Relaxed structures from a DFT study of Sn on Co's site at the basal ⟨a⟩ edge dislocation in Co (P63/mmc)

They can include metastable forms and reference structures, such as a clean host or a free molecule. Learned potentials proposed many of the starting structures, and made any amorphous part.

The defect in the dipole's cell (Co743Sn, net moment 1231.5 μB), relaxed in RPBE with the first 504 atoms held:
744
Lattice="39.1538 0 0 0.0682 24.4975 2.1788 0 0 8.7151" pbc="T T T"
Co 9.427 5.296 0.511
Co 12.111 5.293 0.528
Co 4.012 5.225 0.642
Co 6.728 5.303 0.561
Co 14.832 5.261 0.603
Co 19.924 0.987 0.742
Co 1.569 1.085 0.725
Co 17.309 1.12 0.718
Co 4.181 1.202 0.7
Co 14.694 1.227 0.691
Co 6.795 1.272 0.68
Co 9.428 1.291 0.673
Co 12.07 1.279 0.676
Co 25.227 4.828 0.71
Co 27.77 4.785 0.712
Co 30.311 4.782 0.713
Co 32.853 4.818 0.712
Co 22.678 4.904 0.705
Co 35.397 4.888 0.71
Co 20.113 5.01 0.694
Co 37.952 4.985 0.704
Co 1.378 5.101 0.686
Co 17.511 5.135 0.667
Co 27.724 0.73 0.791
Co 25.126 0.775 0.777
Co 22.529 0.862 0.76
Co 5.88 9.446 0.857
Co 10.704 9.447 0.927
Co 8.297 9.457 0.914
Co 13.114 9.45 0.887
Co 8.098 3.301 1.234
Co 10.758 3.294 1.22
Co 2.815 3.167 1.345
Co 16.056 3.208 1.316
Co 5.452 3.277 1.287
Co 13.414 3.287 1.257
Co 29.032 2.748 1.447
Co 23.881 2.838 1.432
Co 26.457 2.773 1.443
Co 31.605 2.765 1.446
Co 34.178 2.823 1.438
Co 21.295 2.939 1.408
Co 36.756 2.914 1.421
Co 0.197 3.033 1.391
Co 18.688 3.068 1.37
Co 26.546 6.84 1.409
Co 29.05 6.818 1.407
Co 31.555 6.834 1.409
Co 24.046 6.899 1.417
Co 34.058 6.886 1.416
Co 21.556 6.989 1.432
Co 36.555 6.968 1.428
Co 39.034 7.077 1.449
Co 24.162 10.996 1.392
Co 21.711 11.099 1.433
Co 21.816 15.221 1.413
Co 19.091 7.109 1.463
Co 2.326 7.209 1.496
Co 16.668 7.256 1.538
Co 19.27 11.233 1.478
Co 16.831 11.371 1.524
Co 19.377 15.364 1.459
Co 16.923 15.485 1.489
Co 7.018 15.61 1.521
Co 9.498 15.634 1.53
Co 11.977 15.621 1.527
Co 14.454 15.571 1.511
Co 4.726 7.351 1.606
Co 4.603 11.448 1.552
Co 7.053 11.51 1.598
Co 9.497 11.519 1.625
Co 11.937 11.513 1.614
Co 14.385 11.471 1.573
Co 7.105 7.394 1.748
Co 14.284 7.38 1.679
Co 9.499 7.357 1.81
Co 11.901 7.366 1.789
Co 8.084 5.301 2.708
Co 10.768 5.293 2.689
Co 13.466 5.29 2.739
Co 2.685 5.163 2.847
Co 16.184 5.202 2.819
Co 5.364 5.279 2.782
Co 24.104 8.946 2.848
Co 26.58 8.887 2.831
Co 24.179 13.047 2.793
Co 21.736 13.16 2.842
Co 21.909 17.282 2.842
Co 23.828 0.813 2.948
Co 21.228 0.921 2.93
Co 0.264 1.021 2.915
Co 2.875 1.147 2.892
Co 18.617 1.054 2.909
Co 5.487 1.244 2.867
Co 16.001 1.18 2.883
Co 8.109 1.286 2.854
Co 10.75 1.288 2.852
Co 13.384 1.26 2.861
Co 26.499 4.802 2.89
Co 29.041 4.779 2.891
Co 31.582 4.795 2.891
Co 34.124 4.849 2.89
Co 23.953 4.862 2.887
Co 36.673 4.933 2.886
Co 0.084 5.042 2.875
Co 21.398 4.954 2.88
Co 18.818 5.07 2.862
Co 21.639 9.041 2.872
Co 19.189 9.169 2.905
Co 2.234 9.27 2.934
Co 19.297 13.301 2.887
Co 16.854 13.429 2.932
Co 19.474 17.422 2.902
Co 17 17.535 2.927
Co 14.507 17.618 2.94
Co 6.996 17.656 2.944
Co 9.501 17.681 2.947
Co 12.005 17.668 2.946
Co 17.234 21.588 2.938
Co 4.356 21.657 2.92
Co 6.929 21.723 2.91
Co 12.077 21.736 2.91
Co 14.652 21.68 2.919
Co 9.502 21.751 2.907
Co 26.424 0.747 2.964
Co 16.754 9.315 2.956
Co 4.665 9.403 2.997
Co 14.325 9.43 3.032
Co 4.591 13.5 2.958
Co 14.402 13.522 2.971
Co 7.047 13.562 2.987
Co 9.499 13.581 2.998
Co 11.949 13.57 2.994
Co 22.46 21.324 3.022
Co 19.834 21.465 2.972
Co 9.501 9.449 3.107
Co 7.091 9.462 3.068
Co 11.908 9.45 3.091
Co 6.774 3.299 3.437
Co 9.428 3.297 3.399
Co 12.088 3.293 3.412
Co 1.503 3.099 3.549
Co 17.375 3.14 3.523
Co 4.133 3.23 3.496
Co 14.736 3.26 3.465
Co 25.169 2.801 3.617
Co 27.744 2.755 3.625
Co 30.319 2.752 3.626
Co 32.892 2.789 3.622
Co 22.59 2.884 3.6
Co 35.466 2.864 3.609
Co 19.995 3.001 3.57
Co 38.051 2.971 3.586
Co 27.798 6.824 3.586
Co 30.302 6.821 3.586
Co 22.799 6.94 3.602
Co 25.295 6.865 3.591
Co 32.807 6.855 3.591
Co 35.308 6.923 3.6
Co 20.319 7.046 3.622
Co 37.798 7.02 3.615
Co 1.109 7.141 3.646
Co 22.936 11.042 3.591
Co 25.389 10.961 3.555
Co 20.49 11.164 3.634
Co 23.031 15.149 3.56
Co 20.598 15.294 3.617
Co 15.861 19.616 3.647
Co 5.689 19.667 3.643
Co 8.231 19.712 3.642
Co 10.772 19.718 3.642
Co 13.314 19.685 3.644
Co 21.213 23.411 3.63
Co 18.601 23.545 3.607
Co 3.012 23.633 3.595
Co 5.606 23.722 3.579
Co 13.402 23.739 3.573
Co 15.998 23.662 3.589
Co 8.2 23.768 3.565
Co 10.802 23.773 3.561
Co 17.873 7.18 3.671
Co 3.531 7.281 3.721
Co 18.051 11.304 3.68
Co 3.38 11.396 3.708
Co 15.61 11.429 3.727
Co 18.152 15.428 3.654
Co 15.69 15.533 3.68
Co 5.779 15.585 3.692
Co 8.258 15.627 3.706
Co 10.738 15.632 3.709
Co 13.216 15.601 3.699
Co 23.664 19.266 3.73
Co 21.01 19.397 3.677
Co 18.421 19.517 3.656
Co 23.829 23.294 3.657
Co 15.473 7.331 3.782
Co 5.828 11.487 3.755
Co 8.277 11.519 3.794
Co 10.717 11.517 3.803
Co 13.16 11.499 3.775
Co 5.916 7.396 3.861
Co 13.095 7.382 3.925
Co 8.299 7.373 3.97
Co 10.701 7.354 3.988
Co 6.728 5.302 4.919
Co 9.427 5.296 4.868
Co 12.111 5.294 4.886
Co 14.694 1.227 5.049
Co 6.795 1.272 5.037
Co 9.428 1.291 5.031
Co 12.07 1.279 5.034
Co 1.378 5.101 5.043
Co 17.511 5.135 5.024
Co 4.011 5.226 4.999
Co 14.831 5.261 4.96
Co 25.342 8.911 5.017
Co 27.82 8.871 5.004
Co 22.87 8.989 5.038
Co 22.956 13.097 4.997
Co 20.517 13.23 5.044
Co 23.109 17.205 4.966
Co 27.724 0.73 5.149
Co 25.126 0.775 5.135
Co 22.529 0.862 5.118
Co 19.924 0.987 5.099
Co 1.569 1.085 5.083
Co 17.309 1.12 5.075
Co 4.181 1.202 5.058
Co 25.227 4.828 5.067
Co 27.77 4.785 5.07
Co 30.311 4.782 5.07
Co 32.853 4.818 5.07
Co 22.678 4.904 5.063
Co 35.397 4.888 5.068
Co 20.113 5.01 5.052
Co 37.952 4.985 5.061
Co 20.412 9.102 5.065
Co 1.014 9.201 5.09
Co 17.97 9.241 5.106
Co 3.45 9.34 5.14
Co 18.077 13.368 5.088
Co 15.628 13.481 5.131
Co 20.697 17.355 5.057
Co 18.241 17.482 5.096
Co 5.744 17.63 5.119
Co 13.257 17.647 5.123
Co 15.755 17.58 5.113
Co 8.248 17.673 5.125
Co 10.753 17.679 5.126
Co 18.531 21.53 5.132
Co 15.941 21.639 5.106
Co 5.642 21.695 5.093
Co 8.215 21.742 5.087
Co 10.789 21.749 5.087
Co 13.364 21.713 5.092
Co 5.88 9.446 5.214
Co 15.539 9.382 5.171
Co 13.114 9.45 5.245
Co 5.819 13.536 5.153
Co 8.274 13.576 5.174
Co 10.724 13.579 5.176
Co 13.175 13.552 5.164
Co 23.78 21.263 5.231
Co 21.144 21.395 5.174
Co 10.704 9.447 5.285
Co 8.297 9.457 5.272
Co 5.452 3.278 5.645
Co 8.099 3.301 5.591
Co 10.759 3.294 5.577
Co 13.414 3.287 5.615
Co 0.197 3.033 5.748
Co 18.688 3.068 5.727
Co 2.815 3.167 5.703
Co 16.056 3.208 5.674
Co 24.162 10.996 5.749
Co 6.902 23.75 5.75
Co 9.5 23.775 5.739
Co 12.103 23.761 5.744
Co 29.031 2.748 5.805
Co 23.881 2.838 5.789
Co 26.457 2.773 5.801
Co 31.605 2.765 5.803
Co 34.178 2.823 5.795
Co 21.295 2.939 5.766
Co 36.756 2.914 5.778
Co 26.546 6.84 5.767
Co 29.05 6.818 5.765
Co 31.555 6.834 5.767
Co 24.046 6.899 5.774
Co 34.058 6.886 5.774
Co 21.556 6.989 5.789
Co 36.555 6.968 5.786
Co 19.091 7.109 5.82
Co 39.034 7.077 5.806
Co 21.711 11.099 5.791
Co 19.27 11.233 5.835
Co 21.816 15.221 5.771
Co 19.377 15.364 5.816
Co 16.923 15.485 5.847
Co 19.71 19.459 5.843
Co 17.138 19.57 5.829
Co 6.96 19.694 5.821
Co 9.501 19.72 5.82
Co 12.043 19.706 5.822
Co 14.587 19.655 5.824
Co 22.522 23.348 5.822
Co 25.137 23.254 5.847
Co 19.906 23.478 5.797
Co 17.298 23.608 5.777
Co 4.309 23.683 5.766
Co 14.7 23.706 5.76
Co 2.326 7.209 5.854
Co 16.668 7.256 5.895
Co 4.603 11.448 5.91
Co 16.831 11.371 5.882
Co 14.385 11.471 5.93
Co 7.018 15.61 5.879
Co 9.498 15.634 5.888
Co 11.977 15.621 5.884
Co 14.454 15.571 5.869
Co 22.325 19.331 5.877
Co 4.726 7.352 5.964
Co 14.284 7.38 6.036
Co 7.053 11.51 5.956
Co 9.497 11.519 5.982
Co 11.937 11.513 5.972
Co 7.105 7.393 6.106
Co 11.901 7.366 6.147
Co 9.498 7.357 6.167
Co 10.768 5.293 7.047
Co 5.364 5.28 7.14
Co 8.084 5.301 7.065
Co 13.467 5.29 7.097
Co 2.875 1.147 7.249
Co 5.487 1.244 7.225
Co 16.001 1.18 7.24
Co 8.109 1.286 7.211
Co 10.75 1.288 7.21
Co 13.385 1.26 7.218
Co 26.499 4.802 7.247
Co 29.041 4.779 7.249
Co 31.582 4.795 7.249
Co 34.124 4.849 7.248
Co 23.953 4.862 7.244
Co 36.673 4.933 7.244
Co 0.084 5.042 7.233
Co 21.398 4.954 7.237
Co 18.818 5.07 7.22
Co 2.685 5.163 7.205
Co 16.184 5.202 7.176
Co 24.104 8.946 7.205
Co 26.58 8.887 7.188
Co 21.639 9.041 7.229
Co 24.179 13.047 7.151
Co 21.736 13.16 7.199
Co 19.297 13.3 7.245
Co 21.909 17.282 7.2
Co 26.424 0.747 7.322
Co 23.828 0.813 7.305
Co 21.228 0.921 7.288
Co 0.264 1.021 7.273
Co 18.617 1.054 7.266
Co 19.189 9.169 7.262
Co 2.234 9.27 7.291
Co 16.754 9.314 7.314
Co 16.854 13.429 7.289
Co 4.591 13.5 7.315
Co 14.402 13.522 7.328
Co 7.047 13.562 7.345
Co 19.474 17.422 7.259
Co 17.001 17.535 7.285
Co 14.507 17.618 7.297
Co 6.996 17.656 7.302
Co 9.501 17.681 7.305
Co 12.005 17.668 7.304
Co 19.834 21.465 7.33
Co 17.234 21.588 7.296
Co 4.356 21.658 7.278
Co 6.929 21.723 7.268
Co 12.077 21.736 7.267
Co 14.652 21.68 7.276
Co 9.502 21.751 7.265
Co 4.665 9.403 7.354
Co 14.325 9.43 7.389
Co 7.091 9.461 7.426
Co 11.908 9.45 7.449
Co 9.499 13.581 7.356
Co 11.949 13.57 7.351
Co 22.461 21.324 7.38
Co 9.501 9.449 7.464
Co 6.773 3.299 7.794
Co 9.428 3.296 7.756
Co 12.088 3.293 7.769
Co 14.736 3.26 7.823
Co 19.995 3.001 7.927
Co 38.051 2.971 7.944
Co 1.503 3.099 7.906
Co 17.375 3.14 7.881
Co 4.133 3.23 7.853
Co 27.798 6.824 7.944
Co 30.302 6.821 7.944
Co 25.295 6.865 7.948
Co 32.807 6.855 7.948
Co 22.936 11.042 7.948
Co 25.389 10.961 7.912
Co 23.031 15.149 7.917
Co 5.605 23.722 7.937
Co 13.402 23.739 7.93
Co 15.998 23.662 7.947
Co 8.2 23.768 7.922
Co 10.802 23.773 7.919
Co 25.169 2.801 7.975
Co 27.744 2.755 7.982
Co 30.319 2.752 7.983
Co 32.892 2.789 7.979
Co 22.59 2.884 7.958
Co 35.466 2.864 7.967
Co 22.799 6.94 7.959
Co 35.308 6.923 7.958
Co 20.319 7.046 7.98
Co 37.798 7.02 7.973
Co 1.109 7.141 8.003
Co 17.873 7.18 8.028
Co 20.49 11.164 7.992
Co 18.051 11.304 8.037
Co 20.598 15.294 7.975
Co 18.152 15.428 8.011
Co 15.69 15.532 8.037
Co 5.779 15.585 8.049
Co 21.01 19.397 8.035
Co 18.421 19.517 8.013
Co 15.861 19.616 8.005
Co 5.689 19.667 8
Co 8.231 19.712 7.999
Co 10.772 19.718 8
Co 13.314 19.685 8.001
Co 23.829 23.294 8.014
Co 21.214 23.411 7.987
Co 18.601 23.545 7.965
Co 3.012 23.633 7.953
Co 3.531 7.281 8.078
Co 15.473 7.33 8.139
Co 3.38 11.396 8.066
Co 15.61 11.429 8.085
Co 5.828 11.487 8.112
Co 13.16 11.5 8.132
Co 8.258 15.627 8.063
Co 10.738 15.632 8.067
Co 13.216 15.601 8.056
Co 23.664 19.265 8.088
Co 5.916 7.397 8.218
Co 8.276 11.519 8.152
Co 10.717 11.517 8.16
Co 8.298 7.372 8.327
Co 10.701 7.354 8.346
Co 13.095 7.382 8.282
Co 23.109 17.205 9.323
Co 25.342 8.911 9.374
Co 27.82 8.871 9.362
Co 22.87 8.989 9.395
Co 20.412 9.102 9.423
Co 1.014 9.201 9.448
Co 22.956 13.097 9.354
Co 20.517 13.23 9.401
Co 18.077 13.368 9.446
Co 20.697 17.355 9.415
Co 5.642 21.695 9.45
Co 8.215 21.742 9.444
Co 10.789 21.749 9.444
Co 13.364 21.713 9.449
Co 17.97 9.241 9.464
Co 3.45 9.34 9.498
Co 15.539 9.382 9.529
Co 5.819 13.536 9.511
Co 15.628 13.481 9.489
Co 8.274 13.576 9.531
Co 10.724 13.579 9.534
Co 13.175 13.551 9.521
Co 18.241 17.482 9.453
Co 5.744 17.63 9.477
Co 13.257 17.647 9.48
Co 15.755 17.58 9.471
Co 8.248 17.673 9.482
Co 10.753 17.679 9.484
Co 21.144 21.395 9.532
Co 18.531 21.53 9.49
Co 15.941 21.639 9.463
Co 23.78 21.263 9.588
Co 17.298 23.608 10.134
Co 4.309 23.683 10.124
Co 6.902 23.75 10.108
Co 14.7 23.706 10.117
Co 9.5 23.776 10.097
Co 12.103 23.761 10.102
Co 22.325 19.33 10.234
Co 19.71 19.459 10.2
Co 17.138 19.57 10.187
Co 6.96 19.694 10.178
Co 9.501 19.72 10.178
Co 12.043 19.706 10.179
Co 14.587 19.655 10.181
Co 22.522 23.348 10.18
Co 25.137 23.254 10.204
Co 19.906 23.478 10.154
Co 38.119 0.96 0.746
Co 30.322 0.734 0.794
Co 32.922 0.766 0.781
Co 35.518 0.846 0.764
Co 24.245 15.087 1.342
Co 26.615 10.936 1.365
Co 29.065 10.918 1.356
Co 31.516 10.919 1.361
Co 33.972 10.967 1.381
Co 36.428 11.058 1.423
Co 36.34 15.183 1.401
Co 38.783 15.323 1.449
Co 38.874 11.194 1.464
Co 2.16 11.331 1.507
Co 2.08 15.452 1.481
Co 4.544 15.548 1.504
Co 29.029 17.146 2.541
Co 26.65 17.124 2.585
Co 31.346 17.109 2.583
Co 26.626 12.989 2.748
Co 29.065 12.977 2.729
Co 31.504 12.974 2.743
Co 24.288 17.135 2.714
Sn 33.857 17.187 2.692
Co 29.058 8.863 2.823
Co 31.537 8.877 2.829
Co 34.017 8.926 2.845
Co 33.968 13.005 2.784
Co 36.423 13.112 2.828
Co 36.368 17.242 2.826
Co 36.817 0.901 2.936
Co 36.49 9.013 2.866
Co 38.947 9.131 2.892
Co 38.858 13.257 2.874
Co 2.145 13.393 2.916
Co 38.724 17.387 2.895
Co 2.023 17.506 2.92
Co 4.501 17.596 2.935
Co 1.777 21.559 2.941
Co 29.022 0.726 2.972
Co 31.623 0.745 2.968
Co 34.219 0.8 2.953
Co 35.724 21.334 3.02
Co 38.335 21.439 2.976
Co 25.099 21.222 3.08
Co 27.745 21.206 3.124
Co 30.408 21.204 3.127
Co 33.05 21.246 3.098
Co 27.863 15.046 3.436
Co 30.268 15.04 3.434
Co 27.84 10.921 3.538
Co 30.288 10.915 3.537
Co 32.743 10.941 3.549
Co 32.678 14.964 3.493
Co 25.455 15.052 3.485
Co 35.203 11.008 3.583
Co 37.655 11.123 3.625
Co 35.157 15.042 3.566
Co 37.578 15.247 3.609
Co 0.861 15.391 3.646
Co 3.148 19.591 3.648
Co 36.965 23.397 3.64
Co 0.415 23.514 3.615
Co 0.942 11.261 3.665
Co 3.313 15.505 3.673
Co 37.16 19.38 3.686
Co 0.592 19.489 3.658
Co 26.444 23.229 3.676
Co 29.079 23.211 3.682
Co 31.711 23.234 3.678
Co 34.346 23.288 3.66
Co 26.384 19.206 3.812
Co 29.07 19.206 3.841
Co 31.756 19.194 3.815
Co 34.528 19.389 3.783
Co 27.856 17.137 4.734
Co 30.249 17.132 4.739
Co 25.479 17.11 4.819
Co 25.403 13.01 4.949
Co 27.847 12.98 4.914
Co 30.286 12.973 4.912
Co 32.734 12.985 4.95
Co 32.614 17.076 4.905
Co 30.297 8.866 5.003
Co 32.778 8.898 5.016
Co 35.255 8.965 5.035
Co 35.193 13.057 4.993
Co 37.636 13.187 5.032
Co 35.09 17.203 4.999
Co 37.497 17.321 5.042
Co 30.322 0.731 5.149
Co 32.923 0.767 5.139
Co 35.517 0.845 5.125
Co 38.117 0.957 5.105
Co 37.72 9.068 5.058
Co 0.922 13.328 5.075
Co 3.367 13.451 5.116
Co 0.782 17.45 5.089
Co 3.255 17.555 5.108
Co 0.48 21.5 5.137
Co 3.068 21.612 5.109
Co 37.023 21.376 5.179
Co 26.419 21.207 5.285
Co 29.074 21.204 5.306
Co 31.735 21.201 5.291
Co 34.386 21.278 5.264
Co 26.662 15.044 5.635
Co 29.067 15.047 5.608
Co 31.473 15.023 5.639
Co 26.614 10.935 5.723
Co 29.063 10.916 5.715
Co 31.514 10.923 5.72
Co 33.973 10.967 5.741
Co 24.243 15.087 5.701
Co 33.914 15.057 5.684
Co 36.431 11.061 5.78
Co 38.876 11.194 5.824
Co 36.352 15.187 5.754
Co 38.787 15.325 5.808
Co 2.082 15.452 5.84
Co 38.455 19.432 5.848
Co 1.871 19.542 5.831
Co 4.419 19.634 5.824
Co 33.025 23.25 5.846
Co 35.657 23.336 5.828
Co 38.266 23.45 5.806
Co 1.715 23.575 5.784
Co 2.162 11.331 5.865
Co 4.545 15.548 5.862
Co 35.849 19.322 5.898
Co 27.762 23.215 5.859
Co 30.4 23.214 5.857
Co 25.022 19.218 5.95
Co 27.73 19.205 6.012
Co 30.406 19.203 6.01
Co 33.133 19.209 5.957
Co 26.67 17.123 6.94
Co 29.065 17.143 6.904
Co 31.465 17.121 6.957
Co 33.867 17.099 7.049
Co 26.628 12.989 7.106
Co 29.069 12.979 7.088
Co 31.51 12.973 7.106
Co 33.961 13.017 7.143
Co 24.296 17.136 7.071
Co 29.058 8.864 7.181
Co 31.537 8.876 7.187
Co 34.017 8.925 7.203
Co 36.49 9.013 7.224
Co 36.416 13.118 7.185
Co 38.854 13.262 7.233
Co 36.275 17.246 7.159
Co 38.702 17.387 7.245
Co 29.02 0.73 7.329
Co 31.622 0.744 7.323
Co 34.22 0.8 7.308
Co 36.818 0.9 7.292
Co 38.947 9.132 7.251
Co 2.142 13.394 7.274
Co 2.013 17.506 7.278
Co 4.499 17.596 7.292
Co 38.329 21.433 7.336
Co 1.775 21.558 7.3
Co 25.097 21.223 7.437
Co 35.706 21.307 7.395
Co 27.743 21.208 7.48
Co 30.391 21.215 7.476
Co 33.052 21.216 7.45
Co 27.868 15.048 7.793
Co 30.276 15.042 7.796
Co 32.691 15.042 7.824
Co 25.457 15.053 7.843
Co 27.84 10.923 7.896
Co 30.289 10.917 7.895
Co 32.744 10.939 7.903
Co 35.201 11.01 7.934
Co 35.129 15.102 7.883
Co 37.653 11.127 7.981
Co 0.941 11.263 8.022
Co 37.56 15.254 7.963
Co 0.853 15.393 8.003
Co 3.31 15.505 8.03
Co 37.148 19.365 8.042
Co 0.587 19.486 8.016
Co 3.146 19.591 8.005
Co 26.445 23.23 8.033
Co 29.078 23.215 8.041
Co 31.717 23.231 8.03
Co 34.338 23.282 8.011
Co 36.959 23.386 7.995
Co 0.413 23.511 7.973
Co 34.472 19.249 8.086
Co 26.379 19.205 8.165
Co 29.054 19.209 8.2
Co 31.711 19.226 8.153
Co 27.858 17.139 9.087
Co 30.254 17.138 9.09
Co 32.641 17.148 9.096
Co 25.481 17.111 9.174
Co 35.114 17.165 9.208
Co 25.404 13.011 9.306
Co 27.848 12.983 9.271
Co 30.289 12.979 9.273
Co 32.732 12.984 9.296
Co 35.198 13.052 9.337
Co 30.297 8.865 9.361
Co 32.777 8.896 9.372
Co 35.255 8.965 9.391
Co 37.721 9.068 9.414
Co 37.634 13.193 9.389
Co 0.922 13.33 9.431
Co 37.495 17.318 9.393
Co 0.781 17.449 9.444
Co 3.367 13.451 9.473
Co 3.255 17.554 9.464
Co 37.023 21.364 9.538
Co 0.479 21.497 9.494
Co 3.067 21.612 9.466
Co 26.418 21.208 9.641
Co 31.705 21.243 9.635
Co 34.392 21.268 9.591
Co 29.068 21.212 9.667
Co 26.667 15.045 9.991
Co 29.077 15.049 9.966
Co 31.496 15.048 9.98
Co 33.911 14.982 10.004
Co 1.714 23.575 10.14
Co 35.835 19.305 10.236
Co 38.452 19.428 10.206
Co 1.87 19.541 10.187
Co 4.419 19.634 10.181
Co 27.758 23.217 10.217
Co 30.391 23.228 10.222
Co 33.033 23.252 10.204
Co 35.654 23.339 10.18
Co 38.263 23.448 10.161
Co 25.023 19.217 10.31
Co 33.041 19.351 10.258
Co 27.72 19.208 10.371
Co 30.394 19.215 10.366
